Relaxed structures from a DFT study of a free-standing (010) film of 6 cation layers cut from antipolar orthorhombic (Pbca) ZrO2; indexed on a 10.1 × 5.3 × 5.1 Å cell, with 5 H2O taken up on each face per 51 Å² cell

They can include metastable forms, forms that only their symmetry keeps from distorting, and reference structures, such as a clean host or a free molecule. Many lattices were held, and may come from another functional. Learned potentials proposed many of the starting structures, and made any amorphous part.

A film (20 H, 58 O and 24 Zr atoms), relaxed in r2SCAN+rVV10:
102
Lattice="5.0853 0 0 0 10.0684 0 0 0 34.9" pbc="T T F"
H 1.432 3.639 7.013
O 1.34 2.86 7.569
H 0.379 2.846 7.886
H 3.676 8.223 8.007
H 3.339 2.686 8.241
H 2.071 0.092 8.839
O 4.137 2.86 8.757
O 3.324 7.909 8.843
H 0.556 4.98 8.867
H 4.485 1.05 9.22
H 3.143 6.114 9.192
H 1.685 3.011 9.305
H 1.05 8.11 9.365
O 5.066 0.329 9.535
O 2.59 5.385 9.543
O 2.52 0.283 9.666
O 0.062 5.227 9.652
O 1.811 2.965 10.277
O 0.737 7.984 10.27
Zr 3.812 3.863 10.601
Zr 3.81 8.901 10.597
Zr 1.214 1.097 11.113
Zr 1.337 6.115 11.1
O 4.4 2.126 11.53
O 3.246 7.161 11.527
O 0.008 4.794 12.123
O 2.541 9.829 12.121
O 2.577 4.775 12.237
O 5.063 9.817 12.247
O 0.689 7.134 12.847
O 1.869 2.103 12.855
Zr 3.791 1.161 13.318
Zr 3.849 6.199 13.313
Zr 1.252 3.864 13.687
Zr 1.298 8.896 13.686
O 4.428 2.915 14.167
O 3.213 7.951 14.165
O 2.538 5.259 14.749
O 0.014 0.224 14.755
O 2.556 0.226 14.875
O 5.08 5.261 14.876
O 1.882 2.924 15.482
O 0.67 7.955 15.48
Zr 3.8 3.869 15.954
Zr 3.837 8.903 15.954
Zr 1.254 1.159 16.312
Zr 1.298 6.193 16.312
O 4.425 2.107 16.791
O 3.212 7.14 16.791
O 0.017 4.804 17.389
O 2.535 9.838 17.389
O 2.559 4.804 17.51
O 5.077 9.838 17.511
O 1.883 2.107 18.108
O 0.67 7.141 18.108
Zr 3.796 1.159 18.587
Zr 3.841 6.193 18.587
Zr 1.258 3.869 18.945
Zr 1.294 8.903 18.944
O 4.425 2.923 19.418
O 3.213 7.955 19.419
O 0.014 0.226 20.024
O 2.538 5.261 20.023
O 2.557 0.224 20.144
O 5.081 5.259 20.151
O 1.887 2.915 20.732
O 0.671 7.951 20.734
Zr 3.795 3.864 21.212
Zr 3.841 8.895 21.213
Zr 1.249 1.161 21.581
Zr 1.307 6.199 21.586
O 4.413 2.103 22.044
O 3.232 7.134 22.052
O 0.036 4.775 22.662
O 2.521 9.816 22.652
O 2.552 4.794 22.777
O 0 9.828 22.777
O 1.858 2.126 23.369
O 0.705 7.16 23.373
Zr 3.758 1.096 23.786
Zr 3.882 6.114 23.8
Zr 1.271 3.863 24.298
Zr 1.269 8.901 24.302
O 4.355 2.964 24.622
O 3.281 7.984 24.629
O 5.065 0.282 25.232
O 2.605 5.228 25.247
O 2.525 0.328 25.365
O 0.049 5.385 25.356
H 3.596 8.111 25.534
H 4.23 3.008 25.594
H 1.944 1.049 25.679
H 0.602 6.114 25.707
H 3.099 4.981 26.033
H 4.617 0.093 26.061
O 1.598 2.861 26.142
O 0.784 7.908 26.056
H 0.8 2.685 26.658
H 1.138 8.221 26.892
H 2.927 2.839 27.013
O 3.887 2.851 27.331
H 3.98 3.629 27.887

A film (20 H, 58 O and 24 Zr atoms), relaxed in r2SCAN+rVV10:
102
Lattice="5.0853 0 0 0 10.0684 0 0 0 34.3" pbc="T T F"
H 0.034 8.234 7.001
O 0.868 8.732 7.07
H 4.289 3.244 7.424
H 0.565 9.522 7.578
H 2.72 8.143 7.671
H 2.499 0.379 8.166
O 4.03 2.802 8.234
O 3.501 7.926 8.201
H 0.711 4.964 8.346
H 4.512 1.181 8.613
H 3.174 6.138 8.619
H 1.902 2.864 8.706
H 0.882 8.098 8.737
O 5.041 0.41 8.927
O 0.087 5.219 9.033
O 2.612 5.415 8.973
O 2.502 0.224 9.112
O 1.809 2.946 9.666
O 0.701 7.986 9.697
Zr 3.83 3.878 10.019
Zr 3.802 8.888 10.011
Zr 1.195 1.091 10.525
Zr 1.328 6.136 10.52
O 4.399 2.143 10.953
O 3.216 7.171 10.966
O 0.001 4.81 11.534
O 2.522 9.825 11.536
O 2.565 4.776 11.652
O 5.045 9.824 11.658
O 1.855 2.11 12.259
O 0.671 7.14 12.272
Zr 3.775 1.167 12.73
Zr 3.834 6.201 12.736
Zr 1.242 3.868 13.101
Zr 1.285 8.901 13.1
O 4.415 2.921 13.58
O 3.197 7.954 13.588
O 0 0.229 14.167
O 2.525 5.263 14.167
O 2.543 0.232 14.288
O 5.069 5.263 14.292
O 1.871 2.925 14.891
O 0.656 7.962 14.899
Zr 3.788 3.873 15.369
Zr 3.824 8.908 15.369
Zr 1.241 1.163 15.726
Zr 1.286 6.199 15.728
O 4.413 2.111 16.204
O 3.199 7.146 16.208
O 0.004 4.808 16.804
O 2.523 9.843 16.803
O 2.547 4.808 16.924
O 5.066 9.843 16.925
O 1.871 2.113 17.52
O 0.657 7.145 17.525
Zr 3.784 1.164 18.001
Zr 3.829 6.198 18.001
Zr 1.246 3.875 18.359
Zr 1.282 8.908 18.359
O 4.413 2.928 18.831
O 3.201 7.96 18.834
O 0.001 0.23 19.437
O 2.526 5.266 19.437
O 2.545 0.229 19.557
O 5.069 5.263 19.564
O 1.874 2.92 20.145
O 0.659 7.957 20.149
Zr 3.782 3.868 20.625
Zr 3.829 8.9 20.627
Zr 1.237 1.165 20.993
Zr 1.294 6.203 20.998
O 4.4 2.107 21.456
O 3.22 7.139 21.465
O 0.023 4.78 22.075
O 2.508 9.82 22.064
O 2.539 4.799 22.189
O 5.072 9.833 22.191
O 1.845 2.131 22.78
O 0.692 7.165 22.786
Zr 3.745 1.101 23.197
Zr 3.868 6.12 23.212
Zr 1.257 3.867 23.709
Zr 1.254 8.905 23.716
O 4.341 2.969 24.032
O 3.268 7.989 24.042
O 5.048 0.287 24.647
O 2.591 5.232 24.659
O 2.508 0.335 24.774
O 0.035 5.39 24.767
H 3.581 8.116 24.947
H 4.215 3.015 25.004
H 1.928 1.056 25.088
H 0.588 6.119 25.119
H 3.085 4.985 25.445
H 4.598 0.098 25.475
O 0.77 7.913 25.472
O 1.581 2.865 25.553
H 0.783 2.69 26.068
H 1.12 8.228 26.308
H 2.909 2.845 26.421
O 3.87 2.856 26.738
H 3.962 3.632 27.299

A film (20 H, 58 O and 24 Zr atoms), relaxed in r2SCAN+rVV10:
102
Lattice="5.0853 0 0 0 10.0684 0 0 0 33.8" pbc="T T F"
H 0.037 8.242 7.019
O 0.868 8.743 7.094
H 4.277 3.26 7.445
H 0.561 9.529 7.606
H 2.715 8.151 7.696
H 2.493 0.386 8.19
O 3.496 7.934 8.227
O 4.029 2.813 8.257
H 0.709 4.97 8.372
H 4.508 1.186 8.637
H 3.171 6.146 8.644
H 1.899 2.871 8.731
H 0.878 8.106 8.762
O 5.038 0.416 8.951
O 2.609 5.422 8.998
O 2.499 0.232 9.136
O 0.084 5.228 9.058
O 1.807 2.954 9.691
O 0.697 7.994 9.722
Zr 3.828 3.885 10.043
Zr 3.798 8.894 10.036
Zr 1.326 6.142 10.545
Zr 1.192 1.099 10.55
O 4.396 2.15 10.977
O 3.213 7.178 10.991
O 0 4.817 11.56
O 2.519 9.833 11.561
O 2.563 4.783 11.677
O 5.042 9.832 11.683
O 1.854 2.117 12.283
O 0.668 7.147 12.296
Zr 3.772 1.173 12.756
Zr 3.832 6.208 12.762
Zr 1.24 3.875 13.126
Zr 1.282 8.908 13.125
O 4.414 2.927 13.605
O 3.195 7.961 13.612
O 5.083 0.236 14.193
O 2.524 5.269 14.191
O 2.541 0.239 14.313
O 5.068 5.269 14.317
O 1.87 2.931 14.916
O 0.654 7.968 14.922
Zr 3.787 3.879 15.393
Zr 3.822 8.915 15.393
Zr 1.239 1.169 15.752
Zr 1.284 6.205 15.753
O 4.413 2.118 16.232
O 3.197 7.151 16.231
O 0.003 4.814 16.829
O 2.522 9.85 16.827
O 2.546 4.813 16.948
O 5.064 9.849 16.951
O 1.87 2.118 17.547
O 0.655 7.151 17.547
Zr 3.782 1.169 18.028
Zr 3.827 6.204 18.025
Zr 1.245 3.879 18.383
Zr 1.28 8.915 18.384
O 4.413 2.931 18.861
O 3.198 7.967 18.855
O 5.085 0.238 19.465
O 2.526 5.269 19.46
O 2.542 0.235 19.586
O 5.067 5.268 19.587
O 1.872 2.926 20.172
O 0.653 7.96 20.166
Zr 3.783 3.873 20.651
Zr 3.827 8.906 20.653
Zr 1.232 1.172 21.024
Zr 1.29 6.207 21.017
O 4.399 2.116 21.495
O 3.212 7.147 21.483
O 0.021 4.782 22.101
O 2.503 9.83 22.095
O 2.543 4.816 22.218
O 5.065 9.831 22.217
O 1.857 2.149 22.801
O 0.672 7.176 22.787
Zr 3.738 1.096 23.227
Zr 3.87 6.14 23.233
Zr 1.287 3.883 23.734
Zr 1.259 8.892 23.743
O 4.353 2.95 24.09
O 3.244 7.991 24.059
O 5.046 0.23 24.641
O 2.631 5.223 24.721
O 2.499 0.415 24.828
O 0.069 5.421 24.78
H 4.455 2.861 25.048
H 3.425 8.103 25.018
H 1.969 1.186 25.141
H 0.63 6.145 25.135
H 3.262 4.961 25.399
O 1.487 2.81 25.52
H 5.036 0.379 25.588
O 0.958 7.934 25.551
H 0.178 8.155 26.083
H 3.107 9.535 26.166
H 1.748 3.255 26.329
O 3.426 8.758 26.687
H 2.601 8.252 26.781
